Relaxed surfaces of CaPb4Te5 (I4/m)

Miller indices refer to the conventional cell with roughly a = 10.2 Å, c = 6.4 Å. A slab's termination, or an adsorbate's site, needn't be the most stable one. Unless it was free, the lattice is the bulk crystal's, which may come from another functional.

A (130) slab (4 Ca, 16 Pb and 20 Te atoms), relaxed in r2SCAN+rVV10:
40
Lattice="6.4675 0 0 3.2337 16.1766 0 0 0 24.8151" pbc="T T F"
Te 6.512 6.473 7.507
Te 6.47 12.936 7.506
Te 3.26 16.078 7.489
Te 3.189 3.247 7.552
Te 3.184 9.792 7.564
Pb 3.194 0.025 7.7
Pb 6.487 3.212 7.705
Pb 3.211 6.421 7.712
Ca 3.237 12.937 7.727
Pb 6.5 9.724 7.793
Pb 6.456 6.432 10.59
Pb 6.464 12.971 10.597
Pb 3.244 16.14 10.624
Ca 3.225 3.243 10.667
Te 6.459 3.218 10.747
Pb 3.239 9.731 10.662
Te 3.208 0.073 10.751
Te 3.27 6.412 10.77
Te 3.271 12.93 10.803
Te 6.43 9.71 10.875
Te 3.271 3.231 13.941
Te 6.43 0.012 14.012
Te 6.432 6.529 14.046
Te 3.242 9.723 14.068
Ca 6.476 9.698 14.148
Te 6.493 12.869 14.065
Pb 6.462 3.21 14.154
Pb 3.246 6.509 14.225
Pb 3.223 12.978 14.191
Pb 6.471 16.146 14.218
Pb 3.201 3.217 17.022
Ca 6.465 0.004 17.088
Pb 6.49 6.52 17.103
Pb 3.215 9.73 17.11
Pb 6.507 12.916 17.115
Te 3.231 0.006 17.309
Te 6.517 3.149 17.251
Te 3.189 6.468 17.308
Te 6.512 9.694 17.263
Te 3.208 13.039 17.326

A (112) slab (4 Ca, 16 Pb and 20 Te atoms), relaxed in r2SCAN+rVV10:
40
Lattice="7.9242 0 0 0 14.4688 0 0 0 27.4225" pbc="T T F"
Pb 4.199 13.151 7.805
Te 5.337 1.417 8.143
Te 6.652 11.677 8.656
Pb 6.735 4.351 8.983
Te 7.894 7.222 9.272
Ca 7.757 0 9.503
Te 1.291 2.818 9.819
Pb 1.239 10.026 10.031
Te 2.592 13.057 10.392
Pb 2.436 5.884 10.493
Pb 4.063 1.453 10.948
Te 3.984 8.678 11.001
Pb 5.336 11.548 11.436
Te 5.332 4.352 11.648
Ca 6.617 7.238 12.126
Te 6.556 14.459 12.349
Pb 0.056 2.877 12.702
Te 7.902 10.1 12.777
Te 1.304 5.818 13.317
Pb 1.251 13.026 13.605
Pb 2.714 8.677 13.817
Te 2.662 1.417 14.106
Te 3.988 11.603 14.646
Pb 3.909 4.357 14.72
Te 5.333 7.244 15.073
Ca 5.273 14.465 15.296
Te 6.557 2.882 15.774
Pb 6.554 10.155 15.986
Te 7.906 13.025 16.421
Pb 7.827 5.781 16.474
Pb 1.529 1.351 16.93
Te 1.374 8.646 17.031
Pb 2.726 11.677 17.392
Te 2.674 4.416 17.604
Ca 4.133 7.234 17.919
Te 3.995 0.013 18.151
Pb 5.155 2.884 18.439
Te 5.237 10.026 18.766
Te 6.552 5.817 19.279
Pb 7.691 8.553 19.618
